Relaxed structures from a DFT study of W on Rh's site at the 1/2⟨110⟩ 60° dislocation in Rh (Fm-3m)

They can include metastable forms and reference structures, such as a clean host or a free molecule. Learned potentials proposed many of the starting structures, and made any amorphous part.

The defect in the dipole's cell (Rh629W), relaxed in PBEsol with the first 429 atoms held:
630
Lattice="40.6923 0 -0.6684 1.2043 26.2167 0.6924 0 0 8.0214" pbc="T T T"
Rh 39.639 9.877 -0.299
Rh 38.204 7.618 -0.202
Rh 35.098 9.699 -0.171
Rh 36.579 11.949 -0.233
Rh 33.527 14.043 -0.163
Rh 35.337 3.162 -0.056
Rh 32.133 5.243 -0.098
Rh 36.815 5.379 -0.078
Rh 24.398 7.395 -0.107
Rh 29.011 7.377 -0.102
Rh 19.806 7.525 -0.113
Rh 33.62 7.463 -0.122
Rh 25.966 9.565 -0.075
Rh 30.534 9.587 -0.102
Rh 21.406 9.667 -0.066
Rh 27.502 11.751 -0.056
Rh 32.038 11.811 -0.119
Rh 38.6 1.124 0.007
Rh 40.088 3.338 0.003
Rh 22.964 11.813 -0.026
Rh 2.021 7.829 0.24
Rh 0.868 5.543 0.703
Rh 38.303 25.131 0.701
Rh 2.701 1.299 0.774
Rh 40.088 20.876 0.786
Rh 41.566 23.092 0.764
Rh 7.524 1.367 0.937
Rh 4.237 3.482 0.891
Rh 40.325 14.306 0.942
Rh 38.699 18.637 0.91
Rh 12.33 1.321 1.006
Rh 9.119 3.534 1.036
Rh 40.47 7.722 1.049
Rh 38.845 12.043 1.031
Rh 37.264 16.377 1.008
Rh 13.991 3.427 1.091
Rh 5.761 5.64 1.101
Rh 37.373 9.78 1.11
Rh 35.793 14.118 1.095
Rh 34.471 5.305 1.249
Rh 15.682 5.508 1.171
Rh 10.679 5.668 1.161
Rh 22.096 7.448 1.227
Rh 26.704 7.371 1.234
Rh 31.317 7.41 1.23
Rh 35.918 7.533 1.186
Rh 17.535 7.624 1.223
Rh 13.092 7.872 1.235
Rh 32.817 9.634 1.207
Rh 34.31 11.87 1.167
Rh 36.211 1.033 1.312
Rh 37.709 3.246 1.306
Rh 39.172 5.462 1.281
Rh 8.712 7.89 1.279
Rh 23.683 9.601 1.267
Rh 28.251 9.561 1.252
Rh 19.139 9.757 1.275
Rh 14.644 9.988 1.295
Rh 10.167 10.113 1.344
Rh 25.233 11.763 1.299
Rh 29.769 11.771 1.255
Rh 20.701 11.896 1.32
Rh 16.198 12.118 1.341
Rh 4.257 7.856 1.431
Rh 5.706 10.07 1.444
Rh 7.198 12.293 1.428
Rh 11.697 12.292 1.371
Rh 17.765 14.255 1.383
Rh 13.247 14.443 1.402
Rh 8.709 14.504 1.432
Rh 14.805 16.59 1.442
Rh 2.382 25.305 1.436
Rh 2.685 12.212 1.54
Rh 4.172 14.444 1.496
Rh 1.112 16.556 1.548
Rh 5.676 16.668 1.478
Rh 10.244 16.691 1.451
Rh 16.405 18.732 1.489
Rh 2.59 18.792 1.498
Rh 7.199 18.879 1.478
Rh 11.812 18.861 1.483
Rh 4.077 21.012 1.474
Rh 13.427 21.012 1.526
Rh 8.749 21.069 1.501
Rh 5.6 23.218 1.488
Rh 7.151 25.407 1.544
Rh 1.209 9.975 1.613
Rh 15.054 23.141 1.586
Rh 10.326 23.24 1.551
Rh 11.919 25.398 1.622
Rh 16.687 25.248 1.658
Rh 0.304 1.219 2.051
Rh 1.797 3.434 2.077
Rh 37.731 20.793 2.1
Rh 39.194 23.009 2.075
Rh 40.692 25.222 2.07
Rh 5.11 1.342 2.204
Rh 40.986 18.722 2.196
Rh 9.931 1.367 2.315
Rh 6.673 3.512 2.323
Rh 3.327 5.594 2.303
Rh 41.111 12.137 2.288
Rh 39.531 16.474 2.272
Rh 14.732 1.227 2.363
Rh 16.392 3.313 2.441
Rh 11.568 3.517 2.406
Rh 39.639 9.877 2.374
Rh 36.579 11.949 2.441
Rh 38.059 14.212 2.351
Rh 18.073 5.403 2.511
Rh 13.223 5.612 2.504
Rh 8.193 5.663 2.482
Rh 38.204 7.618 2.472
Rh 35.098 9.699 2.502
Rh 33.527 14.043 2.511
Rh 35.337 3.162 2.617
Rh 32.133 5.243 2.576
Rh 36.815 5.379 2.596
Rh 24.398 7.395 2.567
Rh 29.011 7.377 2.572
Rh 19.806 7.525 2.561
Rh 33.62 7.463 2.552
Rh 15.296 7.746 2.563
Rh 10.905 7.923 2.589
Rh 25.966 9.565 2.599
Rh 30.534 9.587 2.572
Rh 21.406 9.667 2.608
Rh 16.886 9.868 2.619
Rh 22.964 11.813 2.648
Rh 27.502 11.751 2.618
Rh 32.038 11.811 2.554
Rh 38.6 1.124 2.681
Rh 40.088 3.338 2.677
Rh 6.492 7.859 2.666
Rh 7.936 10.096 2.723
Rh 12.404 10.082 2.652
Rh 18.446 12.002 2.666
Rh 13.949 12.223 2.691
Rh 9.446 12.31 2.731
Rh 20.013 14.139 2.709
Rh 15.511 14.36 2.73
Rh 4.946 12.263 2.812
Rh 6.442 14.485 2.795
Rh 10.978 14.492 2.751
Rh 17.072 16.499 2.775
Rh 3.393 16.621 2.843
Rh 7.96 16.694 2.798
Rh 12.528 16.655 2.783
Rh 4.893 18.845 2.82
Rh 14.114 18.809 2.823
Rh 9.506 18.885 2.816
Rh 1.739 20.95 2.801
Rh 6.413 21.054 2.822
Rh 3.238 23.165 2.794
Rh 4.764 25.371 2.82
Rh 2.021 7.829 2.913
Rh 3.464 10.04 2.855
Rh 1.901 14.385 2.884
Rh 15.775 20.943 2.871
Rh 11.086 21.055 2.852
Rh 7.963 23.243 2.859
Rh 12.687 23.206 2.908
Rh 9.538 25.418 2.928
Rh 14.3 25.339 2.979
Rh 2.701 1.299 3.447
Rh 0.868 5.543 3.376
Rh 41.566 23.092 3.438
Rh 38.303 25.131 3.375
Rh 40.088 20.876 3.459
Rh 7.524 1.367 3.611
Rh 4.237 3.482 3.565
Rh 40.325 14.306 3.616
Rh 38.699 18.637 3.584
Rh 12.33 1.321 3.679
Rh 9.119 3.534 3.71
Rh 40.47 7.722 3.722
Rh 38.845 12.043 3.705
Rh 37.264 16.377 3.682
Rh 13.991 3.427 3.765
Rh 15.682 5.508 3.845
Rh 5.761 5.64 3.775
Rh 10.679 5.668 3.835
Rh 37.373 9.78 3.784
Rh 34.31 11.87 3.84
Rh 35.793 14.118 3.769
Rh 34.471 5.305 3.923
Rh 22.096 7.448 3.901
Rh 26.704 7.371 3.908
Rh 31.317 7.41 3.904
Rh 35.918 7.533 3.86
Rh 17.535 7.624 3.897
Rh 13.092 7.872 3.909
Rh 23.683 9.601 3.941
Rh 28.251 9.561 3.926
Rh 32.817 9.634 3.881
Rh 19.139 9.757 3.949
Rh 29.769 11.771 3.929
Rh 36.211 1.033 3.985
Rh 37.709 3.246 3.98
Rh 39.172 5.462 3.955
Rh 8.712 7.89 3.953
Rh 14.644 9.988 3.969
Rh 10.167 10.113 4.018
Rh 25.233 11.763 3.972
Rh 20.7 11.896 3.994
Rh 16.198 12.118 4.015
Rh 11.697 12.292 4.044
Rh 4.257 7.856 4.105
Rh 5.706 10.07 4.117
Rh 7.198 12.293 4.102
Rh 17.765 14.255 4.057
Rh 13.247 14.443 4.076
Rh 8.709 14.504 4.106
Rh 14.805 16.59 4.116
Rh 10.244 16.691 4.125
Rh 4.077 21.012 4.148
Rh 2.382 25.305 4.11
Rh 2.685 12.212 4.213
Rh 4.172 14.444 4.17
Rh 1.112 16.556 4.222
Rh 5.676 16.668 4.152
Rh 16.405 18.732 4.162
Rh 2.59 18.792 4.172
Rh 7.199 18.879 4.152
Rh 11.812 18.861 4.156
Rh 13.427 21.012 4.2
Rh 8.749 21.069 4.175
Rh 5.6 23.218 4.161
Rh 10.326 23.24 4.225
Rh 7.151 25.407 4.217
Rh 1.209 9.975 4.286
Rh 15.054 23.141 4.26
Rh 16.687 25.248 4.332
Rh 11.919 25.398 4.295
Rh 0.304 1.219 4.725
Rh 39.194 23.009 4.749
Rh 40.692 25.222 4.744
Rh 1.797 3.434 4.751
Rh 37.731 20.793 4.774
Rh 5.11 1.342 4.877
Rh 39.531 16.474 4.946
Rh 40.986 18.722 4.87
Rh 14.732 1.227 5.036
Rh 9.931 1.367 4.989
Rh 6.672 3.512 4.996
Rh 3.327 5.594 4.977
Rh 39.639 9.877 5.048
Rh 41.111 12.137 4.962
Rh 38.059 14.212 5.025
Rh 16.392 3.313 5.115
Rh 11.568 3.517 5.079
Rh 38.204 7.618 5.146
Rh 36.579 11.949 5.114
Rh 32.133 5.243 5.25
Rh 18.073 5.403 5.184
Rh 13.223 5.612 5.177
Rh 8.193 5.663 5.156
Rh 24.398 7.395 5.241
Rh 29.011 7.377 5.246
Rh 19.806 7.525 5.234
Rh 33.62 7.463 5.226
Rh 15.296 7.746 5.237
Rh 30.534 9.587 5.246
Rh 35.098 9.699 5.176
Rh 32.038 11.811 5.228
Rh 33.527 14.043 5.185
Rh 35.337 3.162 5.291
Rh 40.088 3.338 5.35
Rh 36.815 5.379 5.27
Rh 6.492 7.859 5.34
Rh 10.905 7.923 5.263
Rh 25.966 9.565 5.272
Rh 21.406 9.667 5.282
Rh 16.886 9.868 5.293
Rh 12.404 10.082 5.325
Rh 22.964 11.813 5.321
Rh 27.502 11.751 5.292
Rh 18.446 12.002 5.34
Rh 38.6 1.124 5.354
Rh 7.936 10.096 5.397
Rh 13.949 12.223 5.365
Rh 9.446 12.31 5.404
Rh 20.013 14.139 5.382
Rh 15.511 14.36 5.403
Rh 10.978 14.492 5.425
Rh 17.072 16.499 5.448
Rh 3.464 10.04 5.529
Rh 4.946 12.263 5.486
Rh 6.442 14.485 5.469
Rh 3.393 16.621 5.517
Rh 7.96 16.694 5.472
Rh 12.528 16.655 5.456
Rh 4.893 18.845 5.494
Rh 14.114 18.809 5.497
Rh 9.506 18.885 5.49
Rh 1.739 20.95 5.475
Rh 15.775 20.943 5.544
Rh 6.413 21.054 5.496
Rh 11.086 21.055 5.526
Rh 3.238 23.165 5.468
Rh 7.963 23.243 5.533
Rh 4.764 25.371 5.494
Rh 2.021 7.829 5.587
Rh 1.901 14.385 5.557
Rh 12.687 23.206 5.582
Rh 9.538 25.418 5.602
Rh 14.3 25.339 5.653
Rh 0.868 5.543 6.05
Rh 38.303 25.131 6.049
Rh 2.701 1.299 6.121
Rh 40.088 20.876 6.133
Rh 41.566 23.092 6.112
Rh 4.237 3.482 6.239
Rh 7.524 1.367 6.284
Rh 40.325 14.306 6.29
Rh 38.699 18.637 6.258
Rh 12.33 1.321 6.353
Rh 13.991 3.427 6.438
Rh 9.119 3.534 6.383
Rh 5.761 5.64 6.449
Rh 40.47 7.722 6.396
Rh 38.845 12.043 6.378
Rh 35.793 14.118 6.442
Rh 37.264 16.377 6.356
Rh 15.682 5.508 6.518
Rh 10.679 5.668 6.509
Rh 35.918 7.533 6.533
Rh 37.373 9.78 6.457
Rh 34.31 11.87 6.514
Rh 34.471 5.305 6.596
Rh 39.172 5.462 6.629
Rh 22.096 7.448 6.574
Rh 26.704 7.371 6.581
Rh 31.317 7.41 6.577
Rh 17.535 7.624 6.571
Rh 8.712 7.89 6.627
Rh 13.092 7.872 6.583
Rh 23.683 9.601 6.614
Rh 28.251 9.561 6.599
Rh 32.817 9.634 6.554
Rh 19.139 9.757 6.622
Rh 14.644 9.988 6.643
Rh 25.233 11.763 6.646
Rh 29.769 11.771 6.602
Rh 36.211 1.033 6.659
Rh 37.709 3.246 6.654
Rh 10.167 10.113 6.691
Rh 20.701 11.896 6.667
Rh 16.198 12.118 6.689
Rh 11.697 12.292 6.718
Rh 17.765 14.255 6.731
Rh 4.257 7.856 6.778
Rh 5.706 10.071 6.791
Rh 7.198 12.293 6.775
Rh 4.172 14.444 6.843
Rh 13.247 14.443 6.75
Rh 8.709 14.504 6.78
Rh 14.805 16.59 6.79
Rh 5.676 16.668 6.826
Rh 10.244 16.691 6.799
Rh 16.405 18.732 6.836
Rh 2.59 18.792 6.846
Rh 7.199 18.879 6.826
Rh 11.812 18.861 6.83
Rh 4.077 21.012 6.821
Rh 8.749 21.069 6.848
Rh 5.6 23.218 6.835
Rh 2.382 25.305 6.784
Rh 2.685 12.212 6.887
Rh 1.112 16.556 6.895
Rh 13.427 21.012 6.874
Rh 15.054 23.141 6.934
Rh 10.326 23.24 6.898
Rh 7.151 25.407 6.891
Rh 1.209 9.975 6.96
Rh 16.687 25.248 7.006
Rh 11.919 25.398 6.969
Rh 0.304 1.219 7.398
Rh 1.797 3.434 7.424
Rh 37.731 20.793 7.447
Rh 39.194 23.009 7.422
Rh 40.692 25.222 7.417
Rh 40.986 18.722 7.544
Rh 5.11 1.342 7.551
Rh 41.111 12.137 7.635
Rh 39.531 16.474 7.62
Rh 14.732 1.227 7.71
Rh 9.931 1.367 7.662
Rh 6.672 3.512 7.67
Rh 3.327 5.594 7.651
Rh 38.059 14.212 7.698
Rh 16.392 3.313 7.788
Rh 11.568 3.517 7.753
Rh 8.193 5.663 7.829
Rh 18.073 5.403 7.858
Rh 13.223 5.612 7.851
Rh 15.296 7.746 7.911
Rh 10.905 7.924 7.936
Rh 6.492 7.859 8.014
Rh 16.886 9.868 7.967
Rh 12.404 10.082 7.999
Rh 18.446 12.002 8.014
Rh 13.949 12.223 8.038
Rh 7.936 10.096 8.07
Rh 9.446 12.31 8.078
Rh 20.013 14.139 8.057
Rh 15.511 14.36 8.078
Rh 6.442 14.485 8.143
Rh 10.978 14.492 8.1
Rh 17.072 16.499 8.123
Rh 7.96 16.694 8.146
Rh 12.528 16.655 8.131
Rh 1.739 20.95 8.149
Rh 3.238 23.165 8.142
Rh 3.464 10.04 8.202
Rh 4.946 12.263 8.16
Rh 1.901 14.385 8.232
Rh 3.393 16.621 8.191
Rh 4.893 18.845 8.168
Rh 14.114 18.809 8.171
Rh 9.506 18.885 8.164
Rh 15.775 20.943 8.219
Rh 6.413 21.054 8.171
Rh 11.086 21.055 8.2
Rh 7.963 23.243 8.207
Rh 4.764 25.371 8.168
Rh 12.687 23.206 8.256
Rh 14.3 25.339 8.327
Rh 9.538 25.418 8.276
Rh 19.523 1.009 -0.283
Rh 24.293 0.86 -0.245
Rh 29.073 0.862 -0.166
Rh 25.885 3.015 -0.176
Rh 21.155 3.116 -0.21
Rh 22.783 5.246 -0.151
Rh 33.827 0.949 -0.061
Rh 30.611 3.038 -0.112
Rh 27.462 5.187 -0.125
Rh 29.014 13.96 -0.051
Rh 24.513 13.964 0.006
Rh 26.046 16.138 0.032
Rh 23.125 18.388 0.14
Rh 27.504 18.358 0.097
Rh 25.503 20.594 0.217
Rh 30.445 20.609 0.27
W 27.082 22.684 0.333
Rh 22.227 22.832 0.283
Rh 23.878 24.936 0.369
Rh 28.664 24.878 0.433
Rh 31.96 22.769 0.488
Rh 33.5 24.952 0.602
Rh 35.345 20.712 0.675
Rh 36.816 22.918 0.704
Rh 17.129 1.118 1.04
Rh 26.671 0.838 1.119
Rh 21.913 0.916 1.07
Rh 23.522 3.054 1.14
Rh 18.779 3.207 1.114
Rh 34.19 18.427 1.137
Rh 31.446 0.883 1.23
Rh 28.247 3.014 1.191
Rh 25.125 5.203 1.197
Rh 29.798 5.203 1.227
Rh 20.436 5.314 1.179
Rh 31.266 13.991 1.239
Rh 32.748 16.215 1.196
Rh 32.972 3.09 1.255
Rh 26.766 13.942 1.319
Rh 28.276 16.157 1.328
Rh 22.262 14.033 1.359
Rh 23.807 16.174 1.398
Rh 19.326 16.389 1.431
Rh 29.723 18.39 1.385
Rh 25.314 18.321 1.461
Rh 20.918 18.512 1.485
Rh 22.98 20.652 1.548
Rh 18.137 20.853 1.538
Rh 28.019 20.587 1.571
Rh 24.68 22.737 1.631
Rh 19.816 22.945 1.607
Rh 32.884 20.665 1.749
Rh 29.51 22.741 1.711
Rh 26.281 24.885 1.726
Rh 21.481 25.029 1.685
Rh 31.094 24.906 1.847
Rh 34.418 22.822 1.972
Rh 35.907 25.036 1.998
Rh 36.434 18.532 2.333
Rh 24.281 0.876 2.438
Rh 19.522 1.011 2.389
Rh 35.003 16.279 2.437
Rh 29.055 0.845 2.503
Rh 25.886 3.019 2.497
Rh 21.155 3.117 2.463
Rh 22.784 5.244 2.524
Rh 27.462 5.188 2.549
Rh 33.829 0.951 2.613
Rh 30.609 3.036 2.562
Rh 29.015 13.962 2.623
Rh 30.507 16.184 2.607
Rh 31.955 18.402 2.62
Rh 24.513 13.963 2.679
Rh 26.044 16.128 2.707
Rh 21.569 16.27 2.755
Rh 23.124 18.389 2.813
Rh 27.499 18.355 2.777
Rh 18.677 18.632 2.826
Rh 25.517 20.574 2.895
Rh 30.45 20.624 2.95
Rh 20.521 20.748 2.878
Rh 17.43 23.051 2.935
Rh 27.082 22.709 2.966
Rh 22.192 22.833 2.964
Rh 23.881 24.931 3.045
Rh 19.078 25.142 3.007
Rh 28.68 24.885 3.114
Rh 31.999 22.771 3.17
Rh 35.347 20.71 3.348
Rh 33.513 24.958 3.276
Rh 36.813 22.917 3.379
Rh 21.904 0.919 3.744
Rh 17.13 1.118 3.714
Rh 26.665 0.835 3.793
Rh 23.522 3.053 3.815
Rh 18.779 3.207 3.788
Rh 34.192 18.425 3.81
Rh 31.447 0.884 3.903
Rh 28.246 3.012 3.864
Rh 32.972 3.091 3.929
Rh 25.125 5.204 3.871
Rh 29.798 5.201 3.901
Rh 20.434 5.314 3.852
Rh 31.266 13.991 3.912
Rh 32.747 16.215 3.869
Rh 26.766 13.943 3.994
Rh 22.262 14.033 4.033
Rh 28.276 16.158 4.002
Rh 23.807 16.173 4.072
Rh 19.326 16.389 4.104
Rh 25.308 18.321 4.137
Rh 29.721 18.397 4.055
Rh 20.918 18.511 4.16
Rh 22.975 20.65 4.219
Rh 28.02 20.594 4.248
Rh 18.132 20.851 4.213
Rh 24.63 22.735 4.317
Rh 19.808 22.945 4.282
Rh 32.891 20.656 4.425
Rh 29.546 22.743 4.394
Rh 26.271 24.882 4.403
Rh 21.474 25.034 4.359
Rh 31.099 24.908 4.52
Rh 34.421 22.822 4.646
Rh 35.909 25.038 4.673
Rh 36.434 18.532 5.008
Rh 24.28 0.875 5.095
Rh 19.522 1.011 5.066
Rh 21.154 3.116 5.138
Rh 35.003 16.279 5.112
Rh 29.057 0.846 5.181
Rh 25.885 3.019 5.172
Rh 30.61 3.037 5.235
Rh 22.784 5.244 5.195
Rh 27.462 5.188 5.222
Rh 33.83 0.951 5.287
Rh 29.014 13.961 5.296
Rh 30.507 16.184 5.282
Rh 31.956 18.396 5.292
Rh 24.513 13.963 5.354
Rh 26.045 16.132 5.38
Rh 21.569 16.27 5.429
Rh 27.501 18.356 5.439
Rh 23.123 18.39 5.489
Rh 18.677 18.632 5.5
Rh 25.535 20.585 5.557
Rh 30.448 20.618 5.622
Rh 20.519 20.747 5.553
Rh 22.192 22.831 5.624
Rh 17.431 23.05 5.608
Rh 27.094 22.727 5.728
Rh 23.878 24.931 5.712
Rh 19.078 25.142 5.683
Rh 32 22.771 5.829
Rh 28.687 24.891 5.777
Rh 35.344 20.711 6.023
Rh 33.512 24.958 5.95
Rh 36.814 22.917 6.052
Rh 21.913 0.916 6.418
Rh 17.129 1.118 6.388
Rh 26.672 0.842 6.468
Rh 28.247 3.014 6.537
Rh 23.521 3.054 6.491
Rh 18.779 3.207 6.463
Rh 25.124 5.202 6.545
Rh 20.436 5.313 6.526
Rh 32.748 16.214 6.543
Rh 34.19 18.426 6.484
Rh 31.448 0.884 6.576
Rh 32.973 3.09 6.603
Rh 29.798 5.202 6.575
Rh 31.266 13.991 6.585
Rh 26.765 13.941 6.668
Rh 22.262 14.034 6.707
Rh 23.808 16.175 6.746
Rh 28.276 16.157 6.677
Rh 29.726 18.39 6.729
Rh 19.326 16.389 6.778
Rh 25.312 18.328 6.81
Rh 20.918 18.512 6.835
Rh 28.015 20.586 6.915
Rh 22.984 20.655 6.891
Rh 18.136 20.852 6.888
Rh 24.668 22.744 6.993
Rh 19.814 22.944 6.958
Rh 21.48 25.029 7.033
Rh 32.884 20.66 7.099
Rh 29.504 22.742 7.08
Rh 26.284 24.884 7.09
Rh 31.097 24.908 7.194
Rh 34.412 22.82 7.322
Rh 35.905 25.035 7.347
Rh 36.434 18.532 7.681
Rh 35.003 16.28 7.785
Rh 30.508 16.177 7.955
Rh 31.956 18.397 7.966
Rh 21.568 16.269 8.102
Rh 18.677 18.632 8.174
Rh 20.533 20.752 8.226
Rh 17.428 23.05 8.283
Rh 19.078 25.141 8.356
